Relaxed structures from a DFT study of CH3C(O)CHC(CH2)O adsorbed on Rh(111)

They can include metastable forms and reference structures, such as a clean host or a free molecule. Learned potentials proposed many of the starting structures, and made any amorphous part.

A slab (C5H6O2Rh64), relaxed in rev-vdW-DF2 with the first 32 atoms held:
77
Lattice="10.7803 0 0 -5.3901 9.336 0 0 0 25" pbc="T T F"
Rh 0 1.556 6
Rh 2.695 1.556 6
Rh 5.39 1.556 6
Rh 8.085 1.556 6
Rh -1.347 3.89 6
Rh 1.347 3.89 6
Rh 4.043 3.89 6
Rh 6.738 3.89 6
Rh -2.695 6.224 6
Rh 0 6.224 6
Rh 2.695 6.224 6
Rh 5.39 6.224 6
Rh -4.043 8.558 6
Rh -1.348 8.558 6
Rh 1.348 8.558 6
Rh 4.043 8.558 6
Rh 1.347 0.778 8.2
Rh 4.043 0.778 8.2
Rh 6.738 0.778 8.2
Rh 9.433 0.778 8.2
Rh 0 3.112 8.2
Rh 2.695 3.112 8.2
Rh 5.39 3.112 8.2
Rh 8.085 3.112 8.2
Rh -1.347 5.446 8.2
Rh 1.347 5.446 8.2
Rh 4.043 5.446 8.2
Rh 6.738 5.446 8.2
Rh -2.695 7.78 8.2
Rh 0 7.78 8.2
Rh 2.695 7.78 8.2
Rh 5.39 7.78 8.2
Rh 2.688 0.002 10.358
Rh 1.335 2.337 10.358
Rh 4.042 2.335 10.353
Rh 6.744 2.327 10.376
Rh 9.413 2.325 10.386
Rh -0.003 4.674 10.358
Rh 2.69 4.689 10.384
Rh 5.383 4.674 10.359
Rh 8.08 4.667 10.359
Rh -1.345 7.006 10.357
Rh 1.355 7.011 10.396
Rh 4.024 7.008 10.384
Rh 6.726 7.007 10.356
Rh 0.01 9.333 10.372
Rh 2.689 9.334 10.401
Rh 5.367 9.331 10.379
Rh 0.019 1.572 12.522
Rh 2.682 1.566 12.523
Rh 5.338 1.577 12.514
Rh -1.35 3.903 12.52
Rh 1.335 3.888 12.522
Rh 4.04 3.881 12.519
Rh 6.728 3.909 12.519
Rh -2.698 6.227 12.521
Rh -0.039 6.219 12.524
Rh 5.417 6.21 12.517
Rh -4.026 8.565 12.522
Rh -1.377 8.561 12.52
Rh 8.084 1.578 12.603
Rh 2.692 6.208 12.595
Rh 1.302 8.586 12.606
Rh 4.093 8.564 12.611
O 2.781 6.515 14.624
O 7.738 1.497 14.689
C 2.864 7.83 14.657
C 4.156 8.461 14.742
C 1.579 8.552 14.738
C 6.85 0.634 15.013
H 9.592 0.139 15.145
H 4.959 7.789 15.059
H 0.782 7.927 15.156
H 5.392 2.132 15.529
H 4.824 0.437 15.762
C 5.683 1.116 15.831
H 6.007 1.157 16.886

A slab (C5H6O2Rh64), relaxed in rev-vdW-DF2 with the first 32 atoms held:
77
Lattice="10.7803 0 0 -5.3901 9.336 0 0 0 25" pbc="T T F"
Rh 0 1.556 6
Rh 2.695 1.556 6
Rh 5.39 1.556 6
Rh 8.085 1.556 6
Rh -1.347 3.89 6
Rh 1.347 3.89 6
Rh 4.043 3.89 6
Rh 6.738 3.89 6
Rh -2.695 6.224 6
Rh 0 6.224 6
Rh 2.695 6.224 6
Rh 5.39 6.224 6
Rh -4.043 8.558 6
Rh -1.348 8.558 6
Rh 1.348 8.558 6
Rh 4.043 8.558 6
Rh 1.347 0.778 8.2
Rh 4.043 0.778 8.2
Rh 6.738 0.778 8.2
Rh 9.433 0.778 8.2
Rh 0 3.112 8.2
Rh 2.695 3.112 8.2
Rh 5.39 3.112 8.2
Rh 8.085 3.112 8.2
Rh -1.347 5.446 8.2
Rh 1.347 5.446 8.2
Rh 4.043 5.446 8.2
Rh 6.738 5.446 8.2
Rh -2.695 7.78 8.2
Rh 0 7.78 8.2
Rh 2.695 7.78 8.2
Rh 5.39 7.78 8.2
Rh 2.706 0.002 10.367
Rh 10.773 0 10.357
Rh 1.356 2.342 10.351
Rh 4.056 2.324 10.396
Rh 6.713 2.317 10.394
Rh 9.416 2.337 10.354
Rh -0.007 4.686 10.374
Rh 2.694 4.689 10.398
Rh 5.383 4.666 10.364
Rh 8.076 4.672 10.359
Rh -1.347 7.02 10.376
Rh 1.34 7.004 10.361
Rh 4.021 6.992 10.376
Rh 6.73 7.005 10.357
Rh -0.007 9.33 10.377
Rh 2.675 9.33 10.368
Rh -0.011 1.575 12.518
Rh 2.646 1.588 12.517
Rh 8.102 1.568 12.516
Rh -1.36 3.886 12.527
Rh 1.331 3.885 12.523
Rh 4.043 3.894 12.536
Rh 6.735 3.894 12.529
Rh -2.722 6.208 12.516
Rh -0.028 6.19 12.53
Rh 5.404 6.217 12.525
Rh -4.075 8.566 12.515
Rh 4.076 8.58 12.502
Rh 5.393 1.552 12.625
Rh 2.709 6.224 12.633
Rh 1.396 8.524 12.585
Rh -1.435 8.571 12.646
C 0.518 7.952 14.493
O 5.3 0.981 14.613
O 2.621 6.85 14.602
H 0.088 6.933 14.618
C -0.468 9.046 14.623
C 1.95 7.984 14.729
C -1.85 8.694 14.772
H 2.858 0.163 15.057
H -2.107 7.702 15.155
H 3.659 9.182 15.246
H 7.462 0.669 15.498
C 2.611 9.052 15.559
H 2.615 8.709 16.608

A slab (C5H6O2Rh64), relaxed in rev-vdW-DF2 with the first 32 atoms held:
77
Lattice="10.7803 0 0 -5.3901 9.336 0 0 0 25" pbc="T T F"
Rh 0 1.556 6
Rh 2.695 1.556 6
Rh 5.39 1.556 6
Rh 8.085 1.556 6
Rh -1.347 3.89 6
Rh 1.347 3.89 6
Rh 4.043 3.89 6
Rh 6.738 3.89 6
Rh -2.695 6.224 6
Rh 0 6.224 6
Rh 2.695 6.224 6
Rh 5.39 6.224 6
Rh -4.043 8.558 6
Rh -1.348 8.558 6
Rh 1.348 8.558 6
Rh 4.043 8.558 6
Rh 1.347 0.778 8.2
Rh 4.043 0.778 8.2
Rh 6.738 0.778 8.2
Rh 9.433 0.778 8.2
Rh 0 3.112 8.2
Rh 2.695 3.112 8.2
Rh 5.39 3.112 8.2
Rh 8.085 3.112 8.2
Rh -1.347 5.446 8.2
Rh 1.347 5.446 8.2
Rh 4.043 5.446 8.2
Rh 6.738 5.446 8.2
Rh -2.695 7.78 8.2
Rh 0 7.78 8.2
Rh 2.695 7.78 8.2
Rh 5.39 7.78 8.2
Rh 2.692 0.002 10.358
Rh 1.337 2.336 10.354
Rh 4.043 2.336 10.359
Rh 6.746 2.324 10.383
Rh 9.414 2.327 10.377
Rh -0.005 4.674 10.357
Rh 2.69 4.689 10.383
Rh 5.382 4.674 10.362
Rh 8.078 4.668 10.359
Rh -1.347 7.006 10.356
Rh 1.355 7.008 10.384
Rh 4.024 7.011 10.395
Rh 6.724 7.006 10.357
Rh 0.015 9.329 10.378
Rh 2.692 9.334 10.401
Rh 5.372 9.334 10.372
Rh 0.032 1.571 12.511
Rh 2.688 1.566 12.523
Rh 5.35 1.577 12.523
Rh -1.355 3.905 12.518
Rh 1.334 3.884 12.518
Rh 4.039 3.885 12.525
Rh 6.724 3.907 12.523
Rh -2.705 6.228 12.522
Rh -0.043 6.211 12.516
Rh 5.413 6.216 12.524
Rh -4.032 8.558 12.521
Rh -1.384 8.566 12.521
Rh 8.07 1.576 12.602
Rh 2.683 6.208 12.593
Rh 1.281 8.572 12.61
Rh 4.072 8.58 12.607
O 2.581 6.514 14.623
O 8.385 1.497 14.693
C 2.493 7.829 14.656
C 1.198 8.456 14.737
C 3.774 8.555 14.74
C 9.277 0.638 15.016
H 0.396 7.78 15.05
H 6.538 0.132 15.146
H 4.573 7.934 15.161
H -0.037 2.134 15.514
H 0.518 0.441 15.785
C -0.338 1.127 15.833
H -0.671 1.193 16.884

A slab (C5H6O2Rh64), relaxed in rev-vdW-DF2 with the first 32 atoms held:
77
Lattice="10.7803 0 0 -5.3901 9.336 0 0 0 25" pbc="T T F"
Rh 0 1.556 6
Rh 2.695 1.556 6
Rh 5.39 1.556 6
Rh 8.085 1.556 6
Rh -1.347 3.89 6
Rh 1.347 3.89 6
Rh 4.043 3.89 6
Rh 6.738 3.89 6
Rh -2.695 6.224 6
Rh 0 6.224 6
Rh 2.695 6.224 6
Rh 5.39 6.224 6
Rh -4.043 8.558 6
Rh -1.348 8.558 6
Rh 1.348 8.558 6
Rh 4.043 8.558 6
Rh 1.347 0.778 8.2
Rh 4.043 0.778 8.2
Rh 6.738 0.778 8.2
Rh 9.433 0.778 8.2
Rh 0 3.112 8.2
Rh 2.695 3.112 8.2
Rh 5.39 3.112 8.2
Rh 8.085 3.112 8.2
Rh -1.347 5.446 8.2
Rh 1.347 5.446 8.2
Rh 4.043 5.446 8.2
Rh 6.738 5.446 8.2
Rh -2.695 7.78 8.2
Rh 0 7.78 8.2
Rh 2.695 7.78 8.2
Rh 5.39 7.78 8.2
Rh 2.69 0.002 10.356
Rh -1.351 2.347 10.377
Rh 1.342 2.348 10.364
Rh 4.035 2.343 10.364
Rh 6.737 2.343 10.359
Rh -2.686 4.677 10.395
Rh -0.007 4.662 10.384
Rh 2.681 4.674 10.372
Rh 5.387 4.671 10.363
Rh -4.032 6.995 10.381
Rh -1.354 6.996 10.376
Rh 1.34 6.99 10.388
Rh 4.028 6.991 10.39
Rh -0.006 9.329 10.359
Rh 2.69 9.333 10.358
Rh 5.389 9.335 10.361
Rh 0.001 1.542 12.52
Rh 8.069 1.542 12.518
Rh 2.686 1.567 12.523
Rh 5.388 1.558 12.525
Rh 4.043 3.878 12.528
Rh 6.697 3.887 12.523
Rh -0.001 6.245 12.549
Rh 5.393 6.235 12.524
Rh -4.051 8.574 12.526
Rh -1.362 8.605 12.517
Rh 1.337 8.592 12.524
Rh 4.042 8.576 12.526
Rh -1.376 3.849 12.567
Rh 1.347 3.894 12.634
Rh 2.707 6.244 12.605
Rh -2.709 6.264 12.652
O 2.516 5.604 14.53
O -1.416 4.009 14.613
C 0.162 5.817 14.607
C 1.369 4.93 14.658
C -1.206 5.303 14.662
C -2.354 6.195 14.757
H 0.328 6.803 15.064
H -2.144 7.205 15.13
H -3.242 5.73 15.201
H 2.34 3.17 15.444
H 0.54 3.134 15.557
C 1.434 3.765 15.623
H 1.493 4.181 16.646

A slab (C5H6O2Rh64), relaxed in rev-vdW-DF2 with the first 32 atoms held:
77
Lattice="10.7803 0 0 -5.3901 9.336 0 0 0 25" pbc="T T F"
Rh 0 1.556 6
Rh 2.695 1.556 6
Rh 5.39 1.556 6
Rh 8.085 1.556 6
Rh -1.347 3.89 6
Rh 1.347 3.89 6
Rh 4.043 3.89 6
Rh 6.738 3.89 6
Rh -2.695 6.224 6
Rh 0 6.224 6
Rh 2.695 6.224 6
Rh 5.39 6.224 6
Rh -4.043 8.558 6
Rh -1.348 8.558 6
Rh 1.348 8.558 6
Rh 4.043 8.558 6
Rh 1.347 0.778 8.2
Rh 4.043 0.778 8.2
Rh 6.738 0.778 8.2
Rh 9.433 0.778 8.2
Rh 0 3.112 8.2
Rh 2.695 3.112 8.2
Rh 5.39 3.112 8.2
Rh 8.085 3.112 8.2
Rh -1.347 5.446 8.2
Rh 1.347 5.446 8.2
Rh 4.043 5.446 8.2
Rh 6.738 5.446 8.2
Rh -2.695 7.78 8.2
Rh 0 7.78 8.2
Rh 2.695 7.78 8.2
Rh 5.39 7.78 8.2
Rh 2.694 0.004 10.354
Rh 5.396 0 10.379
Rh 8.066 0.007 10.396
Rh 10.765 0.005 10.361
Rh 1.342 2.337 10.36
Rh 4.049 2.332 10.385
Rh 6.732 2.328 10.376
Rh 9.412 2.327 10.38
Rh 0.002 4.669 10.358
Rh 2.707 4.661 10.398
Rh 5.381 4.662 10.373
Rh 8.076 4.665 10.353
Rh -1.347 7.008 10.357
Rh 1.348 7.018 10.389
Rh 4.033 7.008 10.364
Rh 6.73 7.003 10.359
Rh -0.004 1.561 12.526
Rh 2.65 1.55 12.514
Rh -1.347 3.909 12.52
Rh 1.323 3.895 12.532
Rh 6.757 3.937 12.504
Rh -2.699 6.231 12.523
Rh -0.016 6.221 12.522
Rh 2.69 6.229 12.53
Rh 5.387 6.241 12.519
Rh -1.392 8.544 12.515
Rh -4.054 8.562 12.524
Rh 4.062 8.552 12.529
Rh 5.355 1.583 12.568
Rh 8.097 1.591 12.626
Rh 4.025 3.893 12.628
Rh 1.332 8.552 12.607
O 1.206 8.897 14.646
C 6.6 0.873 14.691
C 5.302 1.565 14.661
C 7.872 1.572 14.741
O 4.367 3.77 14.74
H 4.473 0.874 14.908
H 8.693 0.97 15.146
H 7.86 2.608 15.099
C 5.028 2.877 15.31
C 5.433 3.096 16.735
H 6.524 2.992 16.839
H 5.114 4.085 17.08
H 4.985 2.311 17.366
